Relaxed structures: Pm-3m NbIr3(111) on Pm-3m LaCd(111)

1 cell of NbIr3(111) on 1 of LaCd(111), with [01-1] along [10-1]; the film is strained by +0.4% and +0.4% in the plane and +0.0% along its normal. The learned potential PET-MAD placed the film on the substrate, for up to three pairs of terminations. DFT then relaxed up to 6 Å on each side of the interface, with the rest of the substrate held and the rest of the film rigid, and the same atoms of each slab alone.

The interface (6 Cd, 18 Ir, 6 La and 6 Nb atoms), relaxed in r2SCAN+rVV10:
36
Lattice="5.5229 0 0 -2.7614 4.7829 0 0 0 38.4" pbc="T T F"
La 2.759 4.775 6.62
Cd -0.001 3.183 7.616
La 2.762 1.592 8.701
Cd 5.52 0 9.817
La -0.007 3.186 10.97
Cd 2.761 1.594 12.071
La 0 0 13.198
Cd 0.005 3.188 14.374
La 2.755 1.602 15.31
Cd 5.503 0.017 16.702
La 0.001 3.194 18.195
Cd 2.765 1.598 18.474
Nb -0.003 0.007 20.731
Ir 2.763 0.004 20.739
Ir -1.379 2.396 20.739
Ir 1.386 2.394 20.741
Ir 0.005 1.582 22.936
Nb 2.765 1.598 22.901
Ir -1.388 3.995 22.94
Ir 1.399 3.995 22.935
Ir 1.387 0.802 25.174
Ir 4.142 0.803 25.174
Nb 0.004 3.192 25.213
Ir 2.765 3.189 25.174
Nb 0.007 0.002 27.413
Ir 2.767 0.003 27.413
Ir -1.373 2.392 27.412
Ir 1.388 2.393 27.414
Ir 0.006 1.599 29.663
Nb 2.765 1.595 29.712
Ir -1.371 3.985 29.664
Ir 1.385 3.984 29.665
Ir 1.422 0.816 31.832
Ir 4.119 0.819 31.833
Nb 0.009 3.192 31.848
Ir 2.773 3.151 31.834

The strained slab of Pm-3m NbIr3(111) alone (18 Ir and 6 Nb atoms), relaxed in r2SCAN+rVV10:
24
Lattice="5.5229 0 0 -2.7614 4.7829 0 0 0 25.6" pbc="T T F"
Ir 2.752 0.04 7.256
Nb 5.504 0.014 7.259
Ir 1.412 2.377 7.255
Ir 4.105 2.385 7.256
Ir 0 1.59 9.434
Nb 2.763 1.596 9.36
Ir -1.387 3.993 9.435
Ir 1.388 3.992 9.434
Ir 1.374 0.801 11.67
Ir 4.138 0.803 11.668
Nb -0.006 3.196 11.699
Ir 2.757 3.197 11.669
Nb 0 0.004 13.908
Ir 2.76 0.005 13.908
Ir -1.381 2.394 13.907
Ir 1.381 2.395 13.909
Ir -0.001 1.601 16.158
Nb 2.758 1.597 16.207
Ir -1.378 3.987 16.159
Ir 1.378 3.986 16.16
Ir 1.415 0.818 18.327
Ir 4.112 0.821 18.328
Nb 0.002 3.194 18.343
Ir 2.765 3.153 18.328

The interface (6 Cd, 18 Ir, 6 La and 6 Nb atoms), relaxed in r2SCAN+rVV10:
36
Lattice="5.5229 0 0 -2.7614 4.7829 0 0 0 38.4" pbc="T T F"
Cd 0.004 3.183 6.73
La 2.76 1.587 7.61
Cd 2.758 4.779 8.517
La -0.006 3.186 9.868
Cd 2.758 1.596 10.922
La 0 0 12.037
Cd 0 3.189 13.164
La 2.769 1.583 14.508
Cd -2.739 4.761 15.143
La 0.021 3.164 16.55
Cd 2.774 1.564 18.288
La 2.771 4.754 18.323
Nb 0.021 3.142 20.632
Ir 1.411 0.759 20.664
Ir 4.147 0.759 20.664
Ir 2.779 3.132 20.664
Nb 2.782 1.549 22.84
Ir 0.016 1.567 22.858
Ir -1.352 3.935 22.859
Ir 1.384 3.935 22.859
Ir 1.401 2.345 25.101
Ir 4.158 2.345 25.099
Ir 0.018 4.74 25.099
Nb 2.779 4.738 25.131
Ir 1.397 0.755 27.338
Ir 4.157 0.752 27.337
Nb 0.016 3.144 27.338
Ir 2.778 3.144 27.339
Ir 0.015 1.546 29.59
Nb 2.775 1.552 29.637
Ir -1.369 3.942 29.59
Ir 1.399 3.944 29.588
Ir 1.429 2.326 31.757
Ir 4.127 2.324 31.759
Nb 2.781 4.738 31.773
Ir 0.018 4.775 31.758
